Relaxed surfaces of NiPt7 (Fm-3m)

Miller indices refer to the conventional cell with roughly a = 7.8 Å. A slab's termination, or an adsorbate's site, needn't be the most stable one. Unless it was free, the lattice is the bulk crystal's, which may come from another functional.

A (331) slab (6 Ni and 42 Pt atoms, net moment 2.4 μB), relaxed in r2SCAN with the first 16 atoms held:
48
Lattice="5.5056 0 0 2.7528 12.047 0 0 0 24.0748" pbc="T T F"
Pt 1.376 2.878 10.694
Pt 4.129 2.878 10.694
Pt 2.753 8.902 10.694
Ni 5.506 8.902 10.694
Pt 2.753 5.104 11.589
Pt 5.506 5.104 11.589
Pt 4.129 11.127 11.589
Pt 6.882 11.127 11.589
Pt 2.753 1.306 12.485
Ni 5.506 1.306 12.485
Pt 4.129 7.329 12.485
Pt 6.882 7.329 12.485
Pt 1.376 3.531 13.381
Pt 4.129 3.531 13.381
Pt 2.753 9.555 13.381
Pt 5.506 9.555 13.381
Pt 2.751 0.118 7.237
Ni 5.504 0.137 7.343
Pt 1.393 6.083 7.287
Pt 4.09 6.072 7.289
Pt 1.382 2.266 7.972
Pt 4.121 2.263 7.973
Pt 2.748 8.299 7.971
Pt 5.501 8.316 8.067
Ni 2.752 4.404 8.785
Pt 5.502 4.383 8.808
Pt 4.114 10.452 8.806
Pt 6.892 10.453 8.806
Pt 2.752 0.642 9.821
Pt 5.506 0.641 9.805
Pt 4.132 6.669 9.85
Pt 6.878 6.668 9.85
Ni 2.752 5.744 14.242
Pt 5.506 5.782 14.224
Pt 4.11 11.837 14.203
Pt 6.879 11.818 14.227
Pt 5.502 1.987 15.236
Pt 2.752 1.988 15.297
Pt 4.148 8.08 15.271
Pt 6.862 8.079 15.271
Pt 1.384 4.145 16.074
Pt 4.121 4.145 16.074
Pt 2.751 10.158 16.092
Ni 5.505 10.193 16.06
Pt 2.753 6.317 16.704
Pt 1.398 0.2 16.832
Pt 4.105 0.202 16.844
Pt 5.505 6.308 16.807
